Relaxed point defects in InNb3O9 (P21)

Each is one defect in a periodic cell, named by the atoms that it adds and removes. Nearby atoms may have rearranged, and its site needn't be the most stable one. Unless it was free, the lattice is the bulk crystal's, which may come from another functional.

One O vacancy (In8Nb24O71, charge +2), loosely relaxed in r2SCAN:
103
Lattice="-0.1992 7.496 8.2629 0.1992 7.496 -8.2629 -10.1899 7.496 0.0517" pbc="T T T"
O -3.242 9.625 -7.284
O -0.602 8.62 -6.509
Nb -7.4 12.954 -5.763
Nb -2.306 9.349 -5.719
O -8.054 14.796 -5.614
O -1.468 11.072 -5.364
O -6.582 11.068 -5.325
In -9.951 14.902 -4.586
O -8.828 17.067 -4.351
O -3.741 9.615 -4.347
O -8.74 12.504 -4.33
O -3.635 12.53 -4.338
O -1.161 5.845 -3.905
O -6.358 8.738 -3.856
O -1.248 8.774 -3.906
O -6.256 13.334 -3.866
In -0.038 3.646 -3.665
In -0.043 11.117 -3.657
In -5.129 11.16 -3.599
O -3.422 7.323 -2.904
O -8.53 14.816 -2.856
O -3.407 14.818 -2.879
O -7.027 11.053 -2.557
O -1.914 11.058 -2.562
Nb -2.634 5.606 -2.511
Nb -2.588 9.209 -2.465
Nb -7.716 13.096 -2.491
Nb -2.619 13.108 -2.488
Nb -7.684 16.697 -2.457
Nb -7.679 9.203 -2.426
O -4.277 12.328 -1.781
O -9.415 9.684 -1.65
O -4.325 9.652 -1.748
O -9.403 12.347 -1.734
O -9.432 17.183 -1.71
O -9.387 19.839 -1.687
O -1.625 5.915 -0.978
O -1.649 8.607 -0.97
O -1.538 13.457 -1
O -6.728 5.883 -0.938
O -6.781 8.625 -0.919
O -6.739 13.364 -0.95
O -6.793 16.136 -0.935
O -4.433 7.204 -0.204
O -9.441 14.741 -0.173
O -4.455 14.706 -0.195
Nb -0.156 1.945 0.045
Nb -5.122 5.152 0.037
Nb -5.036 8.898 0.006
Nb -0.129 12.534 0.02
Nb -5.147 12.65 0.046
Nb -10.143 12.962 0.039
Nb -5.057 16.4 0.009
Nb -10.148 16.479 0.045
O -0.78 3.623 0.25
O -0.784 10.883 0.245
O -5.738 18.453 0.248
O -5.739 10.953 0.253
O -8.555 20.012 0.947
O -3.394 4.895 0.982
O -8.582 9.467 0.967
O -3.45 9.63 0.993
O -8.548 12.32 1.032
O -3.385 12.404 0.963
O -8.573 17.183 1.038
O -0.757 13.446 1.699
O -5.858 5.895 1.795
O -0.749 5.967 1.759
O -5.883 8.564 1.843
O -0.784 8.583 1.779
O -5.872 13.389 1.805
O -5.897 16.069 1.848
Nb -2.493 5.461 2.498
Nb -7.547 9.329 2.528
Nb -2.458 9.353 2.518
Nb -7.613 12.943 2.534
Nb -2.502 12.971 2.488
O -3.149 7.316 2.614
O -8.275 14.793 2.638
O -3.167 14.818 2.61
Nb -7.556 16.841 2.562
O -6.783 11.052 2.927
O -1.659 11.082 2.893
In -5.047 7.376 3.656
In -10.146 14.882 3.733
In -5.075 14.857 3.656
O -3.917 9.587 3.917
O -3.847 12.514 3.899
O -8.952 12.503 3.965
O -9.029 17.061 3.959
O -1.355 5.826 4.38
O -6.545 8.758 4.381
O -1.438 8.774 4.36
O -6.472 13.321 4.401
In -5.329 11.126 4.642
O -8.753 14.807 5.484
O -7.225 11.052 5.698
O -2.115 11.06 5.682
Nb -2.783 9.208 5.785
Nb -7.916 13.082 5.805
O -4.515 9.645 6.519
O -4.489 12.32 6.461
O -1.786 8.595 7.263

One Nb vacancy (In8Nb23O72, charge -5), relaxed in r2SCAN:
103
Lattice="-0.1992 7.496 8.2629 0.1992 7.496 -8.2629 -10.1899 7.496 0.0517" pbc="T T T"
O -3.26 9.649 -7.255
O -0.606 8.575 -6.447
Nb -2.303 9.336 -5.781
Nb -7.4 12.949 -5.708
O -8.07 14.789 -5.604
O -6.544 11.09 -5.348
O -1.477 11.058 -5.307
In -10.025 14.895 -4.601
O -8.995 17.164 -4.527
O -3.752 9.576 -4.373
O -8.754 12.452 -4.355
O -3.685 12.525 -4.349
O -1.201 5.814 -3.871
O -1.297 8.732 -3.867
O -6.319 8.859 -3.875
O -6.284 13.352 -3.842
In -0.039 3.598 -3.608
In -5.17 11.088 -3.566
In 0.023 11.069 -3.51
O -3.451 7.297 -2.885
O -8.724 14.705 -2.941
O -3.382 14.806 -2.879
O -7.085 11.075 -2.574
O -1.952 11.058 -2.573
Nb -2.658 5.563 -2.483
Nb -7.714 9.169 -2.466
Nb -2.629 13.054 -2.492
Nb -7.784 13.201 -2.512
Nb -2.609 9.17 -2.44
O -4.337 9.703 -1.809
O -9.423 12.296 -1.756
O -4.327 12.362 -1.815
O -9.584 17.194 -1.835
O -4.299 4.856 -1.728
O -9.437 9.689 -1.704
O -9.384 19.898 -1.717
O -1.661 5.865 -0.959
O -6.743 8.685 -0.975
O -6.751 6.004 -0.858
O -1.713 8.644 -0.913
O -6.801 13.408 -0.924
O -1.669 13.378 -0.947
O -6.853 16.159 -0.868
O -4.432 7.267 -0.194
O -9.561 14.693 -0.229
O -4.491 14.715 -0.242
Nb -10 16.508 -0.218
O -9.57 7.234 -0.127
Nb -5.287 16.444 -0.149
Nb -10.175 12.718 0.035
Nb -0.051 12.718 0.04
Nb -5.183 12.8 0.007
Nb -5.156 5.268 0.054
Nb -9.997 9.004 0.126
Nb -5.076 8.984 0.089
O -5.663 11.021 0.201
O -0.613 10.984 0.217
O -0.588 3.496 0.267
O -5.698 18.527 0.256
O -3.394 4.936 0.991
O -3.389 9.653 0.974
O -8.486 12.426 1.037
O -3.415 12.411 0.986
O -8.557 17.194 1.005
O -8.492 19.916 1.016
O -8.442 9.555 1.061
O -5.899 8.623 1.745
O -0.74 5.91 1.799
O -0.731 8.557 1.841
O -5.847 13.436 1.799
O -0.791 13.403 1.803
O -5.904 16.104 1.845
O -5.829 5.957 1.856
Nb -2.45 5.394 2.503
Nb -2.357 9.288 2.464
Nb -2.554 12.888 2.536
Nb -7.571 16.851 2.519
O -3.105 7.287 2.608
Nb -7.563 12.959 2.579
O -8.248 14.841 2.595
O -3.174 14.774 2.624
Nb -7.589 9.32 2.852
O -1.632 11.061 2.917
O -6.764 11.105 2.967
In -4.992 7.34 3.623
In -5.063 14.975 3.635
In -10.115 14.842 3.69
O -3.831 9.519 3.875
O -3.889 12.403 3.943
O -9.016 17.118 3.912
O -8.961 12.549 3.959
O -6.403 8.751 4.274
O -1.36 5.821 4.41
O -1.37 8.764 4.408
O -6.492 13.534 4.351
In -5.315 10.842 4.691
O -8.707 14.861 5.376
O -2.125 11.053 5.7
O -7.074 11.307 5.687
Nb -2.736 9.154 5.826
Nb -7.823 12.995 5.82
O -4.514 9.684 6.445
O -1.843 8.677 7.336

One Nb vacancy (In8Nb23O72, charge -4, atomic moments summing to 0.8 μB), loosely relaxed in r2SCAN:
103
Lattice="-0.1992 7.496 8.2629 0.1992 7.496 -8.2629 -10.1899 7.496 0.0517" pbc="T T T"
O -3.249 9.656 -7.246
O -0.596 8.575 -6.431
Nb -2.259 9.344 -5.741
Nb -7.391 12.917 -5.707
O -8.062 14.79 -5.6
O -6.556 11.084 -5.354
O -1.471 11.063 -5.297
In -10.028 14.85 -4.608
O -8.984 17.195 -4.522
O -3.737 9.575 -4.371
O -8.767 12.47 -4.355
O -3.693 12.518 -4.342
O -1.218 5.81 -3.883
O -1.292 8.726 -3.876
O -6.309 8.868 -3.876
O -6.289 13.352 -3.844
In -0.036 3.602 -3.614
In -5.179 11.08 -3.575
In 0.037 11.078 -3.486
O -3.452 7.293 -2.883
O -8.721 14.717 -2.945
O -3.384 14.804 -2.866
O -7.084 11.086 -2.566
O -1.951 11.052 -2.573
Nb -2.662 5.549 -2.484
Nb -7.708 9.173 -2.468
Nb -2.625 13.04 -2.494
Nb -7.787 13.214 -2.507
Nb -2.619 9.162 -2.437
O -4.337 9.711 -1.797
O -9.421 12.304 -1.754
O -4.334 12.371 -1.793
O -9.586 17.185 -1.827
O -4.305 4.852 -1.722
O -9.434 9.692 -1.707
O -9.384 19.904 -1.72
O -1.67 5.859 -0.96
O -6.731 8.683 -0.979
O -6.75 6.008 -0.858
O -1.73 8.64 -0.908
O -1.675 13.38 -0.948
O -6.78 13.495 -0.937
O -6.834 16.118 -0.864
O -4.534 14.792 -0.259
O -4.428 7.24 -0.189
O -9.571 14.694 -0.227
Nb -10.018 16.505 -0.209
O -9.575 7.24 -0.12
Nb -5.108 16.516 -0.056
Nb -5.169 5.267 0.048
Nb -10.183 12.72 0.035
Nb -5.215 12.737 0.004
Nb -0.052 12.722 0.038
Nb -5.069 8.95 0.091
Nb -9.988 9.014 0.117
O -5.736 11.013 0.205
O -0.611 10.986 0.221
O -5.762 18.507 0.216
O -0.592 3.495 0.271
O -3.423 4.905 1.002
O -3.41 9.67 0.979
O -8.485 12.437 1.03
O -3.447 12.447 0.961
O -8.516 17.176 0.959
O -8.497 19.919 1.016
O -8.44 9.563 1.058
O -5.895 8.619 1.742
O -0.755 5.908 1.796
O -5.829 5.953 1.849
O -0.733 8.561 1.839
O -0.805 13.401 1.8
O -5.846 13.454 1.781
O -5.867 16.135 1.85
Nb -2.467 5.404 2.502
Nb -2.361 9.292 2.46
Nb -2.571 12.89 2.529
Nb -7.586 16.815 2.508
O -3.118 7.286 2.603
Nb -7.543 12.917 2.572
O -8.226 14.845 2.594
O -3.172 14.778 2.622
Nb -7.611 9.277 2.853
O -1.645 11.062 2.908
O -6.766 11.098 2.959
In -4.999 7.335 3.639
In -5.063 14.97 3.639
In -10.101 14.814 3.679
O -3.821 9.512 3.886
O -3.899 12.398 3.935
O -9.006 17.133 3.901
O -8.966 12.574 3.954
O -6.393 8.768 4.281
O -6.489 13.527 4.349
O -1.374 5.826 4.406
O -1.356 8.753 4.398
In -5.326 10.822 4.682
O -8.701 14.873 5.372
O -2.121 11.049 5.69
O -7.082 11.303 5.69
Nb -2.71 9.138 5.805
Nb -7.82 13.002 5.812
O -4.486 9.698 6.48
O -1.845 8.679 7.339

One In vacancy (In7Nb24O72, charge -3), loosely relaxed in r2SCAN:
103
Lattice="-0.1992 7.496 8.2629 0.1992 7.496 -8.2629 -10.1899 7.496 0.0517" pbc="T T T"
O -3.28 9.659 -7.172
O -0.68 8.622 -6.654
Nb -2.147 9.321 -5.673
Nb -7.465 13.002 -5.663
O -7.847 14.848 -5.621
O -1.426 11.098 -5.367
O -6.549 11.062 -5.34
O -3.628 12.489 -4.363
O -3.786 9.591 -4.349
O -8.693 12.441 -4.282
O -8.762 17.252 -4.299
O -6.373 8.739 -3.879
O -1.3 8.891 -3.881
O -1.261 5.674 -3.839
O -6.217 13.304 -3.847
In -0.044 3.648 -3.583
In -5.131 11.14 -3.621
In -0.059 11.14 -3.614
O -3.456 7.332 -2.888
O -3.479 14.809 -2.936
O -8.281 14.864 -2.768
O -1.96 11.097 -2.562
Nb -2.704 5.589 -2.495
Nb -7.682 9.213 -2.471
Nb -2.624 9.215 -2.494
O -6.998 11.039 -2.541
Nb -2.644 13.106 -2.505
Nb -7.704 13.128 -2.436
Nb -7.68 16.697 -2.415
O -9.451 9.69 -1.792
O -4.37 9.694 -1.759
O -9.395 12.366 -1.76
O -4.292 12.353 -1.767
O -9.397 19.813 -1.814
O -9.428 17.158 -1.723
O -1.675 5.877 -0.968
O -1.702 8.643 -0.962
O -1.627 13.382 -0.997
O -6.76 5.914 -0.933
O -6.81 8.647 -0.93
O -6.703 13.353 -0.902
O -6.756 16.249 -0.874
O -4.468 7.243 -0.2
O -9.536 14.71 -0.199
O -4.416 14.732 -0.181
Nb -0.076 5.185 -0.009
Nb -10.13 8.899 -0.012
Nb -5.082 8.946 0.036
Nb -0.015 12.65 -0.02
Nb -10.168 16.399 0.009
O -0.634 3.47 0.141
Nb -5.183 5.206 0.092
Nb -5.053 12.678 0.105
Nb -4.977 16.452 0.051
O -5.713 10.987 0.249
O -0.628 10.95 0.179
O -5.738 18.481 0.272
O -3.393 4.912 0.956
O -8.567 9.631 1.015
O -3.419 9.638 0.961
O -8.521 12.393 0.989
O -8.571 17.135 1.005
O -8.503 19.912 1.028
O -3.417 12.398 1.118
O -0.809 13.37 1.637
O -5.832 5.907 1.829
O -0.762 5.92 1.762
O -0.788 8.565 1.792
O -5.861 8.661 1.835
O -5.854 13.455 1.814
O -5.896 16.077 1.836
Nb -2.512 5.468 2.485
Nb -2.441 9.373 2.499
Nb -7.596 12.923 2.502
Nb -7.565 16.86 2.525
O -3.169 7.315 2.583
Nb -7.669 9.322 2.605
Nb -2.386 13.042 2.613
O -8.257 14.811 2.602
O -3.152 14.828 2.65
O -6.763 11.09 2.898
O -1.612 11.052 2.912
In -5.1 7.403 3.596
In -5.068 14.892 3.627
In -10.13 14.861 3.663
O -3.903 9.587 3.874
O -3.92 12.503 3.925
O -8.968 12.556 3.913
O -9.028 17.088 3.908
O -1.439 8.737 4.346
O -1.373 5.858 4.371
O -6.473 8.865 4.411
O -6.488 13.388 4.396
In -5.354 11.089 4.615
O -8.737 14.818 5.395
O -2.167 11.018 5.713
O -7.206 11.111 5.709
Nb -2.802 9.182 5.756
Nb -7.902 13.095 5.77
O -4.528 9.651 6.517
O -4.547 12.315 6.49
O -1.873 8.59 7.237
O -9.704 14.699 8.026

One interstitial O atom (In8Nb24O73, charge -2), loosely relaxed in r2SCAN:
105
Lattice="-0.1992 7.496 8.2629 0.1992 7.496 -8.2629 -10.1899 7.496 0.0517" pbc="T T T"
O -3.193 9.644 -7.263
O -0.518 8.608 -6.447
Nb -2.201 9.354 -5.72
Nb -7.367 12.987 -5.736
O -8.023 14.839 -5.576
O -1.426 11.075 -5.365
O -6.582 11.076 -5.336
In -9.9 14.872 -4.523
O -3.693 9.594 -4.382
O -3.625 12.465 -4.373
O -8.727 12.569 -4.32
O -8.884 16.993 -4.182
O -1.134 5.842 -3.861
O -1.257 8.716 -3.902
O -6.273 8.812 -3.869
O -6.219 13.394 -3.882
In 0 11.186 -3.668
In 0.01 3.676 -3.587
In -5.123 11.092 -3.647
O -3.436 7.32 -2.894
O -3.443 14.826 -2.903
O -8.467 14.836 -2.787
O -6.99 11.103 -2.565
O -1.885 11.062 -2.613
Nb -2.605 5.622 -2.478
Nb -7.651 9.238 -2.455
Nb -2.607 9.229 -2.471
Nb -7.65 13.114 -2.477
Nb -2.678 13.082 -2.489
Nb -7.692 16.73 -2.386
O -4.276 4.85 -1.768
O -4.309 9.695 -1.757
O -4.291 12.319 -1.797
O -9.333 12.363 -1.776
O -9.39 9.698 -1.74
O -9.414 17.223 -1.678
O -9.363 19.845 -1.723
O -1.588 5.867 -0.972
O -6.668 8.646 -1.008
O -1.685 13.353 -0.963
O -6.59 13.456 -1.017
O -6.681 5.925 -0.889
O -1.73 8.691 -0.935
O -6.737 16.168 -0.896
O -9.661 14.805 -0.29
O -4.396 7.252 -0.151
O -4.382 14.733 -0.172
Nb -0.048 12.709 0.018
Nb -4.984 16.434 0.025
Nb -5.079 5.201 0.081
Nb -10.039 8.938 0.062
Nb -5.049 8.937 0.096
Nb -10.119 12.728 0.094
Nb -5.137 12.709 0.134
Nb -10.181 16.496 0.055
O -0.452 3.482 0.218
O -5.742 10.996 0.232
O -0.685 10.999 0.235
O -5.677 18.489 0.265
O -8.328 9.22 0.824
O -8.318 12.932 0.771
O -3.337 4.907 0.977
O -3.403 9.667 1.012
O -3.365 12.391 0.991
O -8.541 17.152 1.016
O -8.497 19.936 1.012
O -5.81 5.944 1.815
O -0.71 5.907 1.785
O -0.76 8.579 1.839
O -5.88 8.665 1.841
O -5.839 13.409 1.824
O -0.738 13.431 1.803
O -5.849 16.103 1.829
O -8.724 11.112 2.306
Nb -2.477 5.495 2.526
Nb -2.415 9.371 2.54
Nb -2.482 12.967 2.52
Nb -7.567 16.778 2.541
O -3.157 7.324 2.6
Nb -7.656 9.534 2.604
Nb -7.636 12.733 2.563
O -3.155 14.801 2.598
O -8.207 14.824 2.696
O -1.615 11.077 2.946
O -6.434 11.096 2.979
In -5.079 7.502 3.635
In -5.078 14.833 3.625
In -10.089 14.84 3.718
O -3.889 9.567 3.903
O -3.816 12.512 3.934
O -8.994 17.126 3.945
O -9.005 12.725 4.069
O -1.384 5.851 4.371
O -1.401 8.727 4.385
O -6.568 8.873 4.388
O -6.488 13.344 4.414
In -5.264 11.101 4.75
O -8.668 14.884 5.473
O -7.238 11.104 5.73
O -2.115 11.059 5.678
Nb -2.735 9.183 5.801
Nb -7.892 13.147 5.853
O -4.508 9.674 6.503
O -1.87 8.67 7.319
O -9.856 14.665 7.974

One interstitial O atom (In8Nb24O73, charge -1, atomic moments summing to 0.9 μB), loosely relaxed in r2SCAN:
105
Lattice="-0.1992 7.496 8.2629 0.1992 7.496 -8.2629 -10.1899 7.496 0.0517" pbc="T T T"
O -3.188 9.642 -7.261
O -0.514 8.614 -6.448
Nb -2.201 9.362 -5.716
Nb -7.359 12.99 -5.737
O -8.025 14.864 -5.601
O -6.575 11.088 -5.337
O -1.429 11.077 -5.338
In -9.912 14.862 -4.551
O -3.69 9.595 -4.369
O -3.622 12.476 -4.358
O -8.733 12.58 -4.334
O -8.843 17.07 -4.223
O -1.145 5.841 -3.868
O -1.234 8.73 -3.893
O -6.285 8.82 -3.868
O -6.23 13.389 -3.876
In 0.006 3.675 -3.604
In -5.123 11.103 -3.627
In -0.022 11.192 -3.606
O -3.432 7.323 -2.894
O -3.433 14.827 -2.898
O -8.482 14.854 -2.824
O -7.006 11.106 -2.569
O -1.906 11.064 -2.582
Nb -2.611 5.623 -2.489
Nb -7.661 9.239 -2.451
Nb -2.593 9.221 -2.467
Nb -7.676 13.128 -2.475
Nb -2.669 13.094 -2.476
Nb -7.671 16.735 -2.395
O -4.276 4.847 -1.773
O -4.294 12.327 -1.786
O -9.358 12.366 -1.791
O -9.408 9.692 -1.75
O -4.304 9.686 -1.747
O -9.41 17.207 -1.695
O -9.357 19.854 -1.719
O -1.596 5.888 -0.974
O -6.687 8.646 -0.995
O -1.653 13.371 -0.962
O -6.627 13.455 -1.002
O -6.676 5.927 -0.881
O -1.695 8.666 -0.944
O -6.736 16.17 -0.901
O -4.393 7.247 -0.155
O -4.388 14.73 -0.175
O -9.577 14.769 -0.235
Nb -10.074 8.926 0.043
Nb -0.044 12.692 0.031
Nb -4.983 16.432 0.024
Nb -10.152 16.458 0.048
Nb -5.074 5.194 0.081
Nb -5.04 8.933 0.069
Nb -10.171 12.71 0.075
Nb -5.146 12.703 0.111
O -0.523 3.48 0.195
O -5.736 10.991 0.242
O -0.654 10.983 0.238
O -5.676 18.486 0.269
O -8.343 9.397 0.82
O -8.321 12.719 0.773
O -3.332 4.906 0.985
O -3.404 9.659 1.004
O -3.376 12.398 0.986
O -8.526 17.15 1.012
O -8.484 19.934 1.015
O -5.801 5.948 1.82
O -0.701 5.895 1.785
O -0.755 8.575 1.829
O -5.881 8.662 1.843
O -5.849 13.41 1.826
O -0.74 13.429 1.798
O -5.847 16.101 1.834
O -8.844 11.138 2.338
Nb -2.474 5.49 2.534
Nb -2.412 9.369 2.53
Nb -2.491 12.968 2.514
Nb -7.554 16.808 2.54
O -3.145 7.321 2.606
Nb -7.625 9.473 2.578
Nb -7.627 12.806 2.56
O -3.147 14.807 2.605
O -8.213 14.804 2.668
O -1.62 11.078 2.936
O -6.531 11.098 3.003
In -5.067 7.48 3.641
In -5.07 14.86 3.633
In -10.094 14.85 3.713
O -3.886 9.568 3.901
O -3.825 12.509 3.93
O -8.996 17.116 3.931
O -8.974 12.673 4.068
O -1.369 5.847 4.387
O -1.403 8.736 4.38
O -6.554 8.848 4.391
O -6.479 13.369 4.418
In -5.267 11.095 4.74
O -8.675 14.874 5.455
O -7.219 11.106 5.744
O -2.118 11.062 5.677
Nb -2.736 9.193 5.79
Nb -7.877 13.148 5.859
O -4.504 9.672 6.502
O -1.86 8.652 7.312
O -9.782 14.687 8.032

One interstitial Nb atom (In8Nb25O72, charge +5), loosely relaxed in r2SCAN:
105
Lattice="-0.1992 7.496 8.2629 0.1992 7.496 -8.2629 -10.1899 7.496 0.0517" pbc="T T T"
O -3.232 9.574 -7.296
O -0.533 8.59 -6.406
Nb -7.32 12.926 -5.764
Nb -2.279 9.331 -5.707
O -8.055 14.841 -5.598
O -1.495 11.043 -5.366
O -6.574 11.104 -5.243
In -9.996 14.821 -4.61
O -3.716 9.531 -4.365
O -3.707 12.421 -4.32
O -8.82 17.168 -4.301
O -8.699 12.602 -4.219
O -1.152 5.776 -3.863
O -1.239 8.736 -3.88
O -6.26 8.784 -3.819
O -6.21 13.492 -3.812
In 0.013 3.719 -3.571
In -0.087 11.163 -3.647
In -5.138 10.992 -3.498
O -3.435 7.3 -2.892
O -3.419 14.794 -2.867
O -8.601 14.917 -2.85
Nb -7.773 8.896 -2.631
O -1.958 11.031 -2.559
Nb -7.671 13.296 -2.59
Nb -2.675 5.584 -2.531
Nb -2.654 13.074 -2.456
Nb -2.558 9.178 -2.448
O -7.049 11.087 -2.447
Nb -7.733 16.747 -2.396
O -4.326 9.671 -1.741
O -4.337 12.338 -1.732
O -9.442 17.201 -1.686
O -9.402 19.815 -1.746
O -9.192 12.296 -1.575
O -9.195 9.808 -1.518
O -1.657 5.887 -0.996
O -6.774 16.082 -0.962
O -6.755 5.979 -0.94
O -1.687 8.618 -0.912
O -6.84 8.994 -0.923
O -6.84 13.117 -0.861
O -1.657 13.374 -0.931
Nb -7.684 11.053 -0.514
O -4.512 7.243 -0.221
O -4.517 14.747 -0.211
O -9.505 7.229 -0.133
O -9.528 14.71 -0.12
Nb -5.106 5.252 0.003
Nb -5.019 8.972 0.038
Nb -0.056 12.667 0.031
Nb -10.148 16.413 0.049
Nb -5.066 16.654 -0.035
Nb -0.008 1.382 0.062
Nb -0.192 5.274 0.1
Nb -4.993 12.965 0.055
O -0.579 3.5 0.235
O -5.77 18.486 0.226
O -5.919 11.042 0.258
O -0.63 10.97 0.271
O -3.429 4.888 0.952
O -3.46 9.651 1.01
O -8.439 9.761 0.958
O -8.439 12.33 0.967
O -3.439 12.316 1.01
O -8.526 17.172 1.013
O -8.477 19.916 1.031
O -0.786 5.888 1.85
O -5.834 5.954 1.797
O -5.895 8.636 1.841
O -0.751 8.556 1.829
O -0.742 13.399 1.811
O -5.848 13.472 1.836
O -5.886 16.138 1.831
Nb -2.395 9.34 2.506
Nb -2.478 12.907 2.509
Nb -7.54 16.84 2.503
Nb -2.629 5.404 2.567
O -3.137 7.282 2.609
Nb -7.596 9.288 2.638
Nb -7.567 12.964 2.587
O -3.112 14.757 2.601
O -8.257 14.853 2.671
O -1.63 11.04 2.941
O -6.796 11.095 2.948
In -10.222 14.701 3.605
In -5.024 14.858 3.618
In -5.013 7.506 3.661
O -3.884 9.533 3.908
O -3.858 12.477 3.924
O -8.984 12.556 3.925
O -8.974 17.154 4.048
O -1.421 5.752 4.396
O -1.404 8.688 4.368
O -6.533 8.857 4.413
O -6.515 13.388 4.4
In -5.314 11.041 4.593
O -8.843 14.733 5.41
Nb -2.716 9.181 5.745
O -2.092 11.028 5.688
O -7.181 11.085 5.744
Nb -7.899 12.958 5.838
O -4.502 9.666 6.502
O -4.529 12.316 6.482
O -1.809 8.622 7.281

One interstitial Nb atom (In8Nb25O72, charge +6, atomic moments summing to 0.8 μB), loosely relaxed in r2SCAN:
105
Lattice="-0.1992 7.496 8.2629 0.1992 7.496 -8.2629 -10.1899 7.496 0.0517" pbc="T T T"
O -3.239 9.575 -7.295
O -0.523 8.589 -6.4
Nb -2.273 9.326 -5.716
Nb -7.304 12.865 -5.75
O -8.104 14.796 -5.624
O -1.497 11.045 -5.369
O -6.536 11.097 -5.233
In -10.045 14.764 -4.615
O -3.7 9.528 -4.363
O -3.706 12.434 -4.314
O -8.767 17.231 -4.331
O -8.706 12.597 -4.219
O -1.21 8.744 -3.881
O -1.162 5.753 -3.848
O -6.258 8.786 -3.82
O -6.224 13.49 -3.813
In -0.08 11.162 -3.656
In 0 3.706 -3.57
In -5.118 10.987 -3.477
O -3.423 7.305 -2.885
O -3.412 14.789 -2.857
O -8.604 14.936 -2.892
Nb -7.772 8.895 -2.638
O -1.954 11.032 -2.565
Nb -7.685 13.31 -2.584
Nb -2.674 5.585 -2.512
Nb -2.539 9.174 -2.46
Nb -2.635 13.072 -2.456
O -7.044 11.091 -2.436
Nb -7.732 16.75 -2.409
O -9.394 19.821 -1.755
O -4.319 9.679 -1.746
O -4.332 12.33 -1.728
O -9.437 17.207 -1.703
O -9.194 12.3 -1.573
O -9.193 9.809 -1.518
O -1.663 5.896 -0.976
O -6.772 16.085 -0.978
O -6.757 5.985 -0.948
O -1.683 8.625 -0.913
O -6.838 9.006 -0.928
O -6.839 13.112 -0.868
O -1.656 13.373 -0.922
Nb -7.693 11.06 -0.511
O -4.52 7.255 -0.211
O -4.535 14.737 -0.182
O -9.501 7.234 -0.135
O -9.526 14.717 -0.129
Nb -5.119 5.258 0.01
Nb -5.014 8.986 0.01
Nb -0.051 12.678 0.033
Nb -4.986 12.939 0.038
Nb -10.148 16.421 0.049
Nb -5.067 16.65 -0.032
Nb -0.016 1.385 0.057
Nb -0.189 5.279 0.104
O -0.572 3.504 0.238
O -5.777 18.486 0.241
O -5.937 11.041 0.297
O -0.618 10.977 0.265
O -3.441 4.893 0.958
O -3.463 9.658 1.005
O -8.43 9.761 0.956
O -8.433 12.341 0.967
O -3.438 12.305 1.011
O -8.515 17.178 1.007
O -8.467 19.908 1.038
O -5.847 5.978 1.808
O -0.755 8.569 1.824
O -5.903 8.672 1.845
O -0.745 13.389 1.822
O -5.899 16.119 1.836
O -0.78 5.897 1.859
O -5.855 13.426 1.851
Nb -2.409 9.337 2.499
Nb -2.491 12.89 2.515
Nb -7.537 16.861 2.503
Nb -2.627 5.396 2.565
O -3.126 7.285 2.618
Nb -7.648 9.128 2.605
Nb -7.615 13.086 2.563
O -3.102 14.752 2.609
O -8.307 14.896 2.648
O -1.638 11.036 2.944
O -6.776 11.102 2.949
In -10.259 14.726 3.61
In -5.014 14.851 3.622
In -5.002 7.496 3.674
O -3.878 9.527 3.917
O -8.951 12.521 3.901
O -3.866 12.478 3.939
O -8.963 17.166 4.044
O -1.406 5.75 4.405
O -1.395 8.711 4.379
O -6.537 8.866 4.374
O -6.531 13.399 4.368
In -5.274 11.022 4.652
O -8.844 14.733 5.385
O -2.104 11.029 5.705
O -7.163 11.09 5.719
Nb -2.711 9.175 5.752
Nb -7.895 12.96 5.827
O -4.507 9.662 6.506
O -4.532 12.319 6.499
O -1.82 8.614 7.296
